Relaxed point defects in PbC2O6 (Pa-3)

Each is one defect in a periodic cell, named by the atoms that it adds and removes. Nearby atoms may have rearranged, and its site needn't be the most stable one. Unless it was free, the lattice is the bulk crystal's, which may come from another functional.

One interstitial He atom (C16HeO48Pb8), relaxed in r2SCAN with the lattice free:
73
Lattice="7.6871 0 -7.6871 0 7.6869 7.6871 7.7018 -7.7016 0.0147" pbc="T T T"
O 13.211 -5.277 -7.237
C 14.066 -5.216 -6.287
O 15.002 -6.085 -6.213
O 9.182 -0.413 -6.088
O 13.989 -4.286 -5.413
O 8.159 -2.21 -5.294
C 9.104 -1.351 -5.222
O 9.967 -1.428 -4.28
Pb 7.722 -3.821 -3.847
Pb 3.878 0.024 -3.842
O 6.111 -2.374 -3.41
O 13.844 -2.401 -3.381
O 5.501 1.45 -3.39
C 12.97 -2.477 -2.452
C 5.252 -2.446 -2.465
O 4.314 -1.58 -2.387
O 12.019 -1.623 -2.391
C 6.364 1.372 -2.449
O 7.309 2.232 -2.377
O 10.106 -7.223 -2.248
O 9.18 -3.393 -2.244
O 10.148 0.427 -2.212
O 5.33 -3.388 -1.602
O 13.043 -3.414 -1.583
O 6.286 0.435 -1.583
O 11.124 -5.419 -1.464
C 10.18 -6.278 -1.389
C 9.104 -2.463 -1.37
O 8.167 -1.595 -1.443
O 11.161 2.231 -1.421
C 10.221 1.367 -1.348
O 9.321 -6.204 -0.444
O 9.958 -2.403 -0.419
O 9.357 1.44 -0.408
Pb 3.903 -3.84 0.02
Pb 0.04 0.023 -0.005
He 3.891 0.014 0.009
Pb 7.741 -0.001 0.022
Pb 3.877 3.862 -0.004
O 5.481 2.406 0.432
O 6.111 6.269 0.424
O 6.161 -1.475 0.476
C 5.302 -1.401 1.421
O 7.289 1.621 1.448
C 6.347 2.484 1.37
O 4.306 5.478 1.437
C 5.247 6.341 1.365
O 4.357 -2.26 1.494
O 9.178 -0.43 1.643
O 2.451 3.409 1.619
O 10.127 3.421 1.614
O 6.275 3.43 2.229
O 5.319 7.282 2.229
O 5.377 -0.457 2.28
O 8.188 -2.256 2.42
O 3.467 1.602 2.404
O 11.151 1.63 2.422
C 9.118 -1.381 2.497
C 2.529 2.468 2.481
C 10.2 2.484 2.483
O 9.986 -1.454 3.433
O 1.669 2.396 3.427
O 9.326 2.408 3.412
Pb 3.903 -0.002 3.859
Pb 0.058 3.842 3.863
O 5.496 1.462 4.285
C 6.365 1.389 5.222
O 7.295 2.263 5.298
O 1.505 4.279 5.474
O 6.304 0.438 6.076
C 1.433 5.225 6.334
O 0.491 6.087 6.256
O 2.299 5.302 7.272
